Relaxed surfaces of MnCoZn2 (Immm)

Miller indices refer to the conventional cell with roughly a = 3.4 Å, b = 3.9 Å, c = 7.8 Å. A slab's termination, or an adsorbate's site, needn't be the most stable one. Unless it was free, the lattice is the bulk crystal's, which may come from another functional.

A (112) slab (6 Co, 6 Mn and 12 Zn atoms, net moment 31 μB), relaxed in r2SCAN:
24
Lattice="4.6591 0 0 0.352 5.1526 0 0 0 25.0124" pbc="T T F"
Zn 1.091 3.654 7.013
Zn 0.996 1.032 7.105
Mn 3.363 2.387 7.178
Co 3.579 4.929 7.257
Zn 4.198 0.86 9.29
Co 1.961 2.117 9.304
Zn 4.436 3.427 9.328
Mn 2.14 4.693 9.264
Zn 2.81 0.616 11.448
Zn 2.922 3.199 11.406
Co 0.726 4.5 11.445
Mn 0.54 1.925 11.451
Zn 1.325 0.417 13.565
Co 3.76 1.685 13.567
Zn 1.564 2.986 13.606
Mn 3.946 4.26 13.561
Zn 4.596 0.172 15.723
Mn 2.346 1.493 15.748
Zn 4.709 2.758 15.684
Co 2.525 4.069 15.708
Co 0.907 1.257 17.755
Mn 1.123 3.798 17.834
Zn 3.139 0.001 17.907
Zn 3.395 2.531 17.999

A (010) slab (6 Co, 6 Mn and 12 Zn atoms, net moment 30.8 μB), relaxed in r2SCAN:
24
Lattice="3.42 0 0 0 7.7559 0 0 0 23.9549" pbc="T T F"
Zn 1.71 2.053 7.109
Zn 1.71 5.703 7.109
Mn 0 0 7.152
Co 0 3.878 7.293
Co 1.71 0 9.045
Zn 0 1.905 9.072
Mn 1.71 3.878 9.127
Zn 0 5.851 9.072
Mn 0 0 10.977
Zn 1.71 1.979 11.009
Zn 1.71 5.777 11.009
Co 0 3.878 11.058
Co 1.71 0 12.897
Zn 0 1.899 12.946
Zn 0 5.857 12.946
Mn 1.71 3.878 12.978
Mn 0 0 14.828
Zn 1.71 1.973 14.883
Co 0 3.878 14.91
Zn 1.71 5.783 14.883
Co 1.71 0 16.662
Zn 0 1.825 16.845
Mn 1.71 3.878 16.803
Zn 0 5.931 16.845

A (001) slab (3 Co, 3 Mn and 6 Zn atoms, net moment 15.6 μB), relaxed in r2SCAN with the first 4 atoms held:
12
Lattice="3.42 0 0 0 3.87 0 0 0 24.0131" pbc="T T F"
Zn 0 1.935 11.018
Zn 1.71 0 11.094
Co 0 0 12.995
Mn 1.71 1.935 12.995
Zn 1.71 0 7.2
Zn 0 1.935 7.263
Mn 0 0 9.102
Co 1.71 1.935 9.152
Zn 1.71 0 14.906
Zn 0 1.935 14.925
Co 1.71 1.935 16.735
Mn 0 0 17.025

A (011) slab (4 Co, 4 Mn and 8 Zn atoms, net moment 20.9 μB), relaxed in r2SCAN with the first 6 atoms held:
16
Lattice="3.42 0 0 1.71 4.3339 0 0 0 27.2485" pbc="T T F"
Zn 3.42 4.293 11.486
Co 1.71 2.592 12.334
Zn 3.42 0.891 13.183
Mn 3.42 3.456 14.066
Zn 1.71 1.686 14.948
Co 1.71 4.32 15.797
Mn 3.42 0.104 7.17
Zn 3.42 2.594 7.973
Co 1.71 0.913 8.846
Zn 1.71 3.502 9.724
Mn 3.42 1.735 10.6
Zn 3.42 2.615 16.662
Mn 1.71 0.802 17.493
Zn 1.71 3.37 18.511
Co 3.42 1.642 19.118
Zn 1.71 0.179 20.065
